Relaxed structures: Cmcm ScGe2(010) on Im-3m W(110)

3 cells of ScGe2(010) on 6 of W(110), with [101] along [1-1-1]; the film is strained by +1.4% and −4.8% in the plane and +1.9% along its normal. The learned potential PET-MAD placed the film on the substrate, for up to three pairs of terminations. DFT then relaxed up to 6 Å on each side of the interface, with the rest of the substrate held and the rest of the film rigid, and the same atoms of each slab alone.

The strained slab of Cmcm ScGe2(010) alone (24 Ge and 12 Sc atoms), relaxed in r2SCAN+rVV10:
36
Lattice="5.4713 0 0 -2.7356 7.7376 0 0 0 25.92" pbc="T T F"
Ge 1.729 1.286 6.57
Ge 4.547 1.297 6.566
Ge -1.007 3.862 6.576
Ge 1.807 3.875 6.575
Ge 1.731 6.442 6.567
Ge -0.928 6.454 6.565
Sc 3.136 0.024 8.831
Sc 0.4 2.603 8.836
Sc 3.136 5.183 8.834
Ge 0.401 0.023 9.602
Ge 3.137 2.602 9.601
Ge 0.401 5.182 9.601
Ge 1.768 1.311 11.27
Ge -0.968 3.89 11.27
Ge 1.768 6.469 11.27
Sc 4.505 1.31 12.031
Sc 1.769 3.889 12.031
Sc -0.967 6.469 12.031
Ge 0.402 0.018 14.228
Ge 3.137 2.598 14.228
Ge 0.402 5.177 14.228
Ge 3.134 0.021 14.273
Ge 0.398 2.6 14.273
Ge 3.133 5.179 14.273
Sc 1.766 1.307 16.441
Sc -0.97 3.886 16.441
Sc 1.766 6.465 16.441
Ge 4.501 1.309 17.22
Ge 1.765 3.888 17.22
Ge -0.97 6.467 17.22
Ge 3.132 0.018 19.01
Ge 0.396 2.597 19.01
Ge 3.132 5.176 19.01
Sc 0.397 0.019 19.328
Sc 3.132 2.598 19.328
Sc 0.397 5.177 19.328

The interface (24 Ge, 12 Sc and 36 W atoms), relaxed in r2SCAN+rVV10:
72
Lattice="5.4713 0 0 -2.7356 7.7376 0 0 0 40.32" pbc="T T F"
W 0.913 1.292 6.949
W 3.648 1.292 6.949
W 0.001 3.872 6.949
W 2.737 3.872 6.949
W -0.911 6.451 6.949
W 1.825 6.451 6.949
W 0.001 0.001 9.1
W 2.737 0.001 9.1
W -0.911 2.58 9.1
W 1.825 2.58 9.1
W -1.823 5.16 9.1
W 0.913 5.16 9.1
W 0.912 1.29 11.328
W 3.648 1.29 11.328
W 0 3.869 11.328
W 2.736 3.869 11.328
W -0.912 6.448 11.328
W 1.824 6.448 11.328
W 2.733 0.002 13.568
W 5.469 0.001 13.554
W 1.82 2.583 13.557
W 4.558 2.579 13.564
W 0.907 5.163 13.562
W 3.644 5.163 13.561
W 0.916 1.287 15.786
W 3.656 1.288 15.801
W -0.024 3.864 15.795
W 2.745 3.888 15.78
W 1.801 6.449 15.796
W -0.937 6.455 15.81
W 1.878 2.614 17.892
W 5.458 0.001 17.988
W 0.833 5.141 17.964
W -0.87 2.598 18.088
W 3.57 5.146 18.078
W 0.01 7.725 18.074
Ge 1.185 1.291 19.841
Ge 1.654 6.46 19.969
Ge -1.005 3.931 20.498
Sc 3.96 1.23 20.733
Sc 1.722 3.848 20.654
Sc -1.133 6.509 20.714
Ge 1.102 1.506 22.255
Ge 3.114 4.766 22.797
Ge 0.25 7.49 22.874
Sc 0.219 4.866 23.835
Sc -2.58 7.356 23.908
Sc 3.043 2.335 23.976
Ge 1.64 0.967 26.061
Ge 4.372 0.964 26.107
Ge -1.096 3.546 26.061
Ge 1.636 3.543 26.107
Ge -1.099 6.123 26.107
Ge 1.64 6.125 26.061
Sc 0.27 2.253 28.304
Sc 3.006 4.832 28.304
Sc 0.27 7.411 28.304
Ge 3.006 2.252 29.064
Ge 0.27 4.832 29.064
Ge -2.465 7.411 29.064
Ge 4.373 0.962 30.732
Ge 1.638 3.541 30.732
Ge -1.098 6.12 30.732
Sc 1.637 0.963 31.445
Sc -1.099 3.542 31.445
Sc 1.637 6.122 31.445
Ge 0.272 2.254 33.745
Ge 2.998 2.252 33.735
Ge 0.262 4.831 33.735
Ge 3.007 4.833 33.745
Ge -2.474 7.41 33.735
Ge 0.272 7.412 33.745

The strained slab of Cmcm ScGe2(010) alone (24 Ge and 12 Sc atoms), relaxed in r2SCAN+rVV10:
36
Lattice="5.4713 0 0 -2.7356 7.7376 0 0 0 26.88" pbc="T T F"
Ge 1.48 1.166 6.175
Sc 4.222 1.155 7.28
Sc 1.602 3.633 7.319
Sc -1.219 6.469 7.467
Ge -1.141 3.749 7.909
Ge 1.54 6.266 7.85
Ge 1.323 1.346 8.657
Ge 2.909 4.943 9.578
Ge 0.324 7.527 9.671
Sc 0.219 4.907 10.409
Sc 3.077 2.411 10.468
Sc -2.51 7.494 10.501
Ge 1.662 1.048 12.621
Ge -1.073 3.627 12.621
Ge 1.662 6.207 12.621
Ge 4.394 1.046 12.667
Ge 1.659 3.625 12.667
Ge -1.077 6.204 12.667
Sc 0.292 2.334 14.864
Sc 3.028 4.913 14.864
Sc 0.293 7.493 14.864
Ge 3.029 2.334 15.624
Ge 0.293 4.913 15.624
Ge -2.443 7.492 15.624
Ge 4.396 1.044 17.292
Ge 1.66 3.623 17.292
Ge -1.076 6.202 17.292
Sc 1.659 1.045 18.005
Sc -1.076 3.624 18.005
Sc 1.659 6.203 18.005
Ge 0.294 2.335 20.306
Ge 3.02 2.333 20.295
Ge 0.285 4.912 20.295
Ge 3.03 4.915 20.306
Ge -2.451 7.492 20.295
Ge 0.294 7.494 20.306
